Relaxed structures: amorphous Si50B22Y18Al10 oxide

A learned potential made each cell by melting and quenching, and DFT then relaxed it at 0 K.

A cell of the glass, with its volume free (Al4B8O63Si18Y6), relaxed in r2SCAN+rVV10:
99
Lattice="10.9506 0 0 0 10.9506 0 0 0 10.9506" pbc="T T T"
O 3.392 1.045 0.147
Si 5.889 4.343 0.085
Y 3.033 3.248 0.287
O 9.669 4.34 0.332
O 4.15 9.817 0.322
B 3.153 10.767 0.646
O 0.864 2.807 0.702
Al 8.351 2.993 0.796
B 10.003 9.986 0.774
O 4.556 4.917 0.882
O 8.659 10.304 0.898
O 1.302 5.269 0.997
Si 0.124 4.17 1.143
O 7.137 4.191 1.059
B 1.606 6.631 1.123
O 2.945 6.972 1.175
O 0.703 7.585 1.341
O 7.137 1.49 1.377
O 2.109 10.417 1.412
O 9.484 1.776 1.582
Si 4.256 6.25 1.801
O 5.529 7.18 1.836
Si 8.372 0.583 1.939
O 10.729 10.025 1.947
Y 0.763 1.247 2.231
Al 1.276 9.003 2.181
O 6.326 9.995 2.41
O 2.784 2.451 2.562
O 10.607 4.035 2.702
O 4.477 0.512 2.769
Al 6.023 8.323 3.018
O 3.821 5.608 3.213
B 5.613 10.821 3.229
O 8.612 0.254 3.514
Si 3.285 1.334 3.599
O 1.979 8.566 3.7
O 7.346 7.577 3.914
O 1.932 0.553 4.014
O 4.609 8.746 3.984
O 10.489 1.916 4.235
Si 10.148 3.572 4.16
O 8.527 3.588 4.385
O 6.115 0.217 4.47
B 3.72 5.11 4.462
Si 9.44 0.762 4.8
O 2.592 4.455 4.81
Si 3.195 8.687 4.752
O 3.961 1.614 5.095
O 10.937 4.406 5.263
O 4.785 5.304 5.362
Si 7.475 7.436 5.485
O 10.231 10.515 5.55
Si 5.461 1.216 5.553
O 6.261 2.616 5.625
Si 7.827 2.959 5.726
O 3.3 7.311 5.797
O 8.525 1.477 5.934
Si 1.477 4.136 5.949
O 2.96 9.719 5.958
O 5.973 7.664 6.111
O 8.276 8.793 6.051
O 8.115 6.128 6.185
Si 4.715 6.63 6.282
O 1.48 2.64 6.426
Y 1.909 0.585 6.49
O 10.899 8.07 6.455
Si 9.834 9.199 6.482
O 5.585 0.316 6.945
O 8.122 3.888 6.984
O 1.686 5.241 7.129
B 8.355 5.25 7.238
Y 1.733 7.722 7.622
B 4.568 0.141 7.938
O 4.705 6.353 7.872
Y 7.102 9.653 7.921
O 3.492 0.832 8.013
O 9.35 9.697 8.021
O 0.765 10.49 8.062
O 8.767 5.518 8.478
O 6.92 7.734 8.657
Si 1.399 4.929 8.777
O 0.087 3.987 8.886
O 5.053 10.116 8.914
Si 10.449 10.526 8.99
Si 5.742 6.744 9.106
O 2.711 8.916 9.104
O 9.749 1.035 9.16
O 1.176 6.457 9.239
O 7.38 0.606 9.34
B 8.47 1.429 9.422
O 2.651 4.186 9.43
Al 9.465 4.244 9.462
O 6.181 5.363 9.811
Si 4.063 9.014 9.846
O 8.372 2.759 9.89
O 4.849 7.649 10.113
O 10.562 9.855 10.475
O 5.3 2.891 10.584
Y 5.645 0.787 10.89

A cell of the glass, with its volume free (Al3B8O63Si18Y7), relaxed in r2SCAN+rVV10:
99
Lattice="11.0209 0 0 0 11.0209 0 0 0 11.0209" pbc="T T T"
O 7.623 8.34 0.036
O 10.343 8.43 0.16
B 6.3 8.446 0.35
Si 6.813 4.027 0.669
O 2.838 7.97 0.724
O 1.35 10.743 0.655
O 2.882 5.611 0.903
O 10.647 4.036 1.021
O 3.045 2.861 1.119
O 5.766 7.793 1.436
Si 9.564 2.863 1.459
B 2.692 6.887 1.476
O 8.016 3.398 1.637
O 5.929 4.951 1.616
O 5.621 0.401 1.807
O 8.196 0.225 2.148
Si 1.206 10.651 2.238
B 4.945 1.397 2.624
O 5.389 2.64 2.573
Y 3.964 4.221 2.566
O 10.655 10.369 2.603
O 9.947 1.987 2.733
O 2.475 6.852 2.829
Si 6.794 10.887 2.854
Si 9.551 0.423 3.029
O 1.471 1.028 3.043
O 2.12 9.507 2.97
Si 5.954 7.963 3.062
O 6.776 9.345 3.205
O 3.959 0.912 3.449
O 9.656 5.034 3.387
Y 7.332 4.727 3.547
O 6.772 6.792 3.735
O 4.448 8.246 3.697
Si 2.822 8.257 3.675
Si 2.593 1.539 4.076
O 6.539 0.74 4.197
O 2.657 3.177 4.173
B 10.547 5.163 4.248
O 5.313 4.66 4.48
O 9.142 0.259 4.562
O 0.444 5.421 5.106
O 2.225 8.057 5.181
B 5.832 0.583 5.359
O 8.053 4.231 5.508
O 2.322 0.939 5.572
B 5.217 5.449 5.561
O 3.976 6.004 5.796
O 5.299 1.707 5.918
O 5.627 10.354 5.862
O 10.461 9.456 5.953
Si 9.769 10.89 5.995
Y 2.417 4.292 6.085
Y 10.871 7.492 6.31
O 10.799 1.054 6.356
O 8.946 6.573 6.482
Al 3.258 7.429 6.454
Si 7.861 5.399 6.551
O 6.193 5.719 6.552
Si 1.294 1.295 6.82
B 5.166 2.452 7.038
O 4.351 3.583 7.045
O 8.582 10.959 7.093
O 1.479 2.833 7.207
O 4.333 8.482 7.239
Si 5.373 9.695 7.323
O 2.027 6.42 7.355
O 6.805 9.242 7.941
O 1.608 0.264 8.059
O 7.835 4.851 8.148
O 5.886 2.299 8.199
O 4.74 10.849 8.306
O 0.552 7.859 8.439
Si 8.031 10.224 8.413
B 1.381 6.811 8.54
Y 5.609 4.355 8.754
Al 3.103 11.01 8.886
O 9.226 9.301 9.077
O 10.066 4.302 9.441
O 7.586 0.22 9.546
Si 8.736 5.226 9.461
O 9.09 6.766 9.516
O 2.779 9.436 9.564
O 1.593 6.088 9.692
O 3.465 4.107 9.845
O 4.186 6.634 9.765
O 3.455 1.403 9.917
Y 0.572 9.66 9.995
O 1.213 2.854 10.131
Y 5.779 0.915 10.172
Si 3.028 5.627 10.281
Si 9.046 8.182 10.31
Al 3.875 8.357 10.38
Si 10.773 3.339 10.537
Si 2.77 2.712 10.603
O 7.639 4.966 10.622
O 5.417 9.176 10.6
O 6.021 3.054 10.691
O 9.74 2.116 10.996

A cell of the glass, with its volume free (Al4B8O63Si18Y6), relaxed in r2SCAN+rVV10:
99
Lattice="11.1077 0 0 0 11.1077 0 0 0 11.1077" pbc="T T T"
O 4.267 6.521 0.026
Si 10.58 2.459 0.296
Si 4.941 10.116 0.384
O 3.321 9.931 0.458
O 0.233 3.831 0.752
O 2.636 4.739 0.866
O 10.027 7.712 0.927
O 7.199 4.462 1.357
O 9.949 10.385 1.439
O 10.416 1.581 1.59
Si 1.373 4.362 1.791
O 7.861 8.844 1.813
Si 9.512 8.875 1.853
O 5.453 10.189 1.979
B 10.123 0.389 2.216
O 0.618 5.719 2.341
O 9.509 4.967 2.436
Si 7.903 4.67 2.732
Si 6.643 9.294 2.724
O 1.526 3.361 2.984
O 2.704 1.036 3.095
B 10.522 5.636 3.056
O 5.767 8.05 3.291
O 10.028 8.65 3.387
O 10.012 0.417 3.547
O 7.79 3.31 3.627
O 7.371 5.944 3.614
O 7.209 10.227 3.914
Y 3.786 10.581 3.916
Si 2.254 2.289 3.974
O 4.753 5.66 3.957
Si 5.981 6.635 4.083
O 10.357 6.196 4.274
O 2.141 9.35 4.283
O 3.511 3.154 4.548
Si 10.105 7.735 4.694
Al 10.583 1.146 4.974
Al 3.617 4.857 4.963
O 6.689 1.364 5.146
O 1.087 1.982 5.133
Si 7.81 2.621 5.065
O 2.168 5.794 5.153
Si 6.883 10.813 5.388
O 9.309 2.269 5.509
O 8.708 7.923 5.478
Si 1.193 9.435 5.569
O 3.377 0.792 5.727
O 6.165 7.108 5.665
O 0.179 8.192 5.709
O 0.332 10.86 5.749
O 5.455 10.182 5.803
O 6.938 3.621 6.07
Y 4.79 2.334 6.395
B 2.234 6.194 6.432
Si 7.585 7.312 6.432
O 8.152 10.736 6.363
Al 1.824 0.582 6.504
O 4.128 4.469 6.633
O 2.177 9.794 6.835
O 8.107 5.876 6.943
O 3.318 6.931 6.931
Si 7.325 4.528 7.399
O 1.347 5.672 7.364
Y 4.202 8.957 7.372
O 7.256 8.372 7.614
B 8.757 11.008 7.604
O 9.632 0.879 7.776
Al 4.394 5.681 7.924
O 1.463 1.418 8
O 4.995 1.41 8.262
O 8.291 3.624 8.28
O 6.024 4.885 8.278
Y 10.263 2.778 8.46
B 1.558 5.138 8.592
O 4.965 7.238 8.741
B 8.021 8.895 8.657
O 8.45 10.171 8.663
O 0.56 4.527 9.236
O 2.941 5.222 9.174
O 3.613 9.613 9.253
Si 1.725 1.078 9.581
O 8.353 8.097 9.694
Si 4.766 1.629 9.851
O 8.891 5.795 10.012
O 1.611 10.634 10.021
O 3.124 1.68 10.1
B 8.035 6.821 10.064
O 0.426 1.815 10.242
Si 5.382 7.333 10.302
B 2.808 9.988 10.256
O 5.475 2.93 10.405
Y 7.265 4.028 10.415
O 6.763 6.49 10.504
O 9.296 2.881 10.554
O 5.352 0.34 10.717
O 1.596 6.817 10.674
Si 2.845 5.855 10.787
O 5.68 8.8 10.889
Y 10.761 6.023 11.064

A cell of the glass, with its volume free (Al3B8O63Si18Y7), relaxed in r2SCAN+rVV10:
99
Lattice="10.973 0 0 0 10.973 0 0 0 10.973" pbc="T T T"
Y 4.422 8.696 0.037
O 8.744 0.776 0.11
Si 2.581 4.109 0.15
O 6.027 5.066 0.137
O 9.984 2.711 0.5
O 1.321 3.119 0.505
O 0.528 7.453 0.494
B 0.037 3.594 0.609
Si 7.909 8.52 0.636
O 3.962 3.602 0.817
O 10.713 4.912 0.831
O 2.249 5.55 0.849
B 1.061 10.446 0.773
O 6.363 2.544 0.928
Si 5.53 3.879 1.104
O 2.36 10.246 1.18
Si 0.778 6.091 1.311
O 8.985 9.519 1.347
O 4.83 10.644 1.272
Si 9.484 0.08 1.419
O 0.135 0.156 1.499
O 7.015 7.779 1.711
O 4.149 7.704 1.84
Si 3.511 10.836 2.219
O 8.923 0.96 2.638
O 5.821 4.566 2.604
O 3.225 1.317 2.717
O 0.56 6.41 2.848
Si 4.005 8.157 3.338
O 3.575 9.776 3.5
Y 6.955 6.72 3.563
O 9.014 6.528 3.747
O 3.822 3.3 3.818
B 2.969 2.104 3.902
O 1.601 2.518 3.989
Si 5.193 3.997 4.011
Si 10.568 6.652 4.14
Si 9.218 1.034 4.224
O 2.994 7.242 4.18
O 5.381 8.182 4.269
O 9.896 10.587 4.562
O 10.093 2.311 4.689
O 10.91 8.161 4.729
O 6.395 3.113 4.763
O 7.767 1.106 4.905
O 5.19 5.354 4.932
O 3.357 1.325 5.136
B 6.642 1.763 5.168
Si 0.66 2.306 5.257
O 0.035 5.6 5.261
Al 3.82 6.481 5.486
Si 10.104 9.303 5.515
O 5.589 1.029 5.652
O 8.607 8.722 5.798
B 4.392 1.773 5.905
Y 4.4 9.715 5.9
O 0.853 0.871 5.974
O 7.047 6.626 6.226
Al 1.176 5.062 6.385
O 2.894 5.336 6.403
O 1.006 3.32 6.519
O 4.407 2.827 6.742
Si 7.429 8.1 6.674
O 3.97 7.713 6.76
Y 6.326 4.408 6.862
O 10.815 9.752 6.916
O 6.322 9.281 6.969
O 7.456 2.658 7.227
Si 0.104 0.361 7.335
O 9.55 0.966 7.416
O 3.715 0.134 7.505
O 1.012 6.015 7.904
Si 8.255 1.608 8.131
Y 2.621 2.334 8.137
O 9.687 6.194 8.344
O 7.917 8.196 8.315
Y 3.247 6.381 8.42
B 10.945 6.72 8.376
O 1.018 0.889 8.531
O 5.047 4.915 8.525
B 4.309 0.208 8.716
O 7.295 0.399 8.71
Al 6.742 9.677 8.737
O 0.109 7.947 8.948
O 7.375 5.713 9.011
Si 8.485 6.879 9.164
O 5.039 10.106 9.244
O 8.748 2.476 9.448
O 4.274 1.338 9.49
O 2.645 4.193 9.504
Si 5.88 5.704 9.662
O 5.172 7.14 9.695
O 2.583 8.046 9.866
Si 1.032 8.332 10.214
B 9.18 2.032 10.647
O 6.957 9.402 10.574
O 0.674 9.863 10.575
O 8.684 7.419 10.653
Y 6.118 0.773 10.822

A cell of the glass, with its volume free (Al4B8O63Si18Y6), relaxed in r2SCAN+rVV10:
99
Lattice="11.0884 0 0 0 11.0884 0 0 0 11.0884" pbc="T T T"
O 6.62 0.618 0.052
O 1.299 5.024 0.068
Si 5.202 4.454 0.213
O 0.539 10.516 0.28
O 10.625 6.719 0.467
O 7.844 7.638 0.53
O 9.352 10.171 0.575
O 5.297 9.487 0.731
Si 7.024 2.026 0.752
O 8.618 2.33 0.799
O 1.822 2.517 0.903
B 10.432 10.902 0.872
Y 2.038 0.536 1.417
O 4.258 0.778 1.406
O 10.564 0.888 1.747
O 5.255 4.882 1.747
B 4.672 9.61 1.906
Si 9.636 2.204 2.082
Si 7.917 7.552 2.137
O 1.037 8.205 2.109
O 3.354 9.344 2.106
Al 10.918 6.921 2.245
O 6.539 1.866 2.341
O 10.632 3.437 2.387
O 7.402 9.105 2.535
O 9.361 7.367 2.773
Al 5.15 0.962 2.861
O 6.836 6.599 2.865
Si 2.409 8.274 2.959
Si 6.14 5.151 3.11
O 5.395 10.21 3.056
O 7.352 4.043 3.176
O 0.495 5.705 3.29
O 3.18 6.958 3.288
O 8.724 2.038 3.385
B 6.681 9.697 3.468
O 1.967 0.273 3.633
B 7.486 2.694 3.553
Si 0.293 4.159 3.643
O 1.785 3.555 3.955
O 10.996 10.171 4.339
O 4.647 1.549 4.44
O 5.142 5.078 4.353
O 2.085 9.05 4.426
B 1.374 10.32 4.399
O 7.026 9.948 4.749
O 6.911 2.286 4.772
Y 3.091 5.479 4.822
Y 2.422 1.88 5.129
O 10.594 3.98 5.081
B 5.717 2.021 5.268
O 10.59 1.479 5.404
O 5.952 7.749 5.702
Si 10.836 11.016 5.71
O 3.47 3.653 6.045
O 1.413 10.818 5.981
Si 6.72 9.098 6.095
Si 10.559 2.874 6.259
O 3.804 7.112 6.405
O 5.517 2.123 6.614
O 1.326 6.464 6.618
B 5.145 7.111 6.629
Y 2.146 8.518 6.723
O 8.082 8.712 6.84
O 1.022 2.674 6.939
O 9.891 10.576 6.924
O 5.73 9.986 7.012
Si 4.375 3.087 7.234
O 10.72 8.186 7.201
O 9.842 5.656 7.328
O 9.525 2.995 7.44
Si 0.001 6.579 7.519
Si 9.439 9.15 7.559
O 5.705 6.65 7.796
O 3.357 1.998 7.929
O 3.585 10.179 7.948
B 4.991 10.18 8.14
O 4.904 4.183 8.239
Si 1.781 2.171 8.306
Al 9.118 4.439 8.36
O 7.451 4.754 8.501
O 1.375 0.65 8.683
Si 5.994 5.314 8.687
O 1.551 9.162 8.999
Si 2.398 10.53 9.102
O 0.35 6.637 9.174
O 9.205 9.163 9.152
O 5.548 10.327 9.356
O 1.613 3.241 9.451
O 9.973 4.567 9.901
O 5.64 5.615 10.251
Si 11.05 5.592 10.445
O 3.166 10.97 10.447
Y 10.949 8.659 10.456
Y 7.487 9.517 10.771
O 3.714 3.982 10.907
Al 4.899 11.047 10.94
Si 2.142 3.658 10.952
O 6.213 3.187 11.087

A cell of the glass, with its volume free (Al3B8O63Si18Y7), relaxed in r2SCAN+rVV10:
99
Lattice="10.9587 0 0 0 10.9587 0 0 0 10.9587" pbc="T T T"
Al 4.508 0.399 0.2
O 3.287 5.327 0.2
O 6.143 1.316 0.372
O 8.859 3.238 0.561
O 0.44 4.172 0.65
Si 6.112 8.809 0.622
O 0.551 10.215 0.628
Y 1.523 6.371 0.823
B 1.153 8.977 0.77
O 5.273 7.438 0.917
O 10.163 6.45 1.176
O 5.259 10.044 1.157
O 2.96 0.373 1.255
O 10.897 1.703 1.347
Si 10.219 3.208 1.353
O 7.582 8.807 1.399
B 6.633 1.192 1.675
O 7.816 0.443 1.849
Al 10.853 0.095 2.015
O 1.11 8.306 1.996
Si 5.079 6.695 2.337
B 9.722 6.855 2.273
O 5.767 5.287 2.396
Si 8.099 9.933 2.461
O 6.117 1.847 2.707
Si 2.604 0.693 2.788
O 9.705 9.99 2.772
O 10.03 3.685 2.898
O 3.482 6.661 2.919
O 2.582 2.3 2.99
O 1.17 0.006 3.233
O 9.439 7.252 3.448
O 5.709 7.761 3.409
Y 6.107 3.686 3.676
O 3.715 0.163 3.829
O 7.47 9.638 3.933
Y 0.322 8.817 4.17
Si 2.834 3.097 4.387
Si 9.5 3.943 4.383
O 1.633 4.177 4.381
Si 3.109 7.142 4.446
O 8.013 4.556 4.543
Si 6.322 8.703 4.537
O 2.805 8.769 4.472
O 4.232 3.801 4.569
O 1.528 6.703 4.737
O 10.388 5.174 5.047
Si 3.698 10.036 4.987
O 5.198 9.601 5.24
O 9.65 2.617 5.284
Si 1.018 5.258 5.366
O 2.527 2.096 5.638
O 4.08 6.753 5.639
Y 8.537 6.468 5.816
O 6.72 7.742 5.788
O 9.879 8.136 5.843
O 5.044 1.424 6.303
O 0.768 9.432 6.33
O 7.643 1.313 6.406
O 3.145 10.626 6.417
Si 3.465 1.29 6.647
Si 9.118 1.952 6.663
Al 5.311 7.161 6.82
B 10.517 8.946 6.757
O 1.379 5.029 6.91
O 10.199 0.865 7.089
Si 6.294 1.069 7.309
O 9.193 5.378 7.488
O 6.34 5.904 7.496
O 6.232 10.468 7.806
O 8.95 3.019 7.907
O 4.646 8.389 7.912
O 9.862 9.378 7.895
O 1.059 7.407 7.964
B 8.609 4.37 8.09
O 3.152 1.613 8.177
Si 1.587 5.952 8.246
Y 2.202 9.141 8.325
Si 10.25 10.877 8.433
O 6.223 2.003 8.583
O 3.176 6.093 8.626
B 6.474 5.325 8.732
Si 5.386 9.533 8.833
O 0.875 10.791 8.884
O 3.865 3.724 8.973
O 7.56 4.503 9.01
B 3.669 2.416 9.193
O 9.304 0.552 9.555
O 0.721 2.905 9.599
O 0.883 5.322 9.617
O 4.17 10.312 9.608
Si 3.98 5.16 9.739
O 5.56 5.511 9.721
Y 7.842 2.105 10.005
O 6.367 8.886 9.96
B 0.667 4.067 10.202
O 3.628 1.85 10.425
Y 1.458 1.116 10.527
O 1.725 8.329 10.657
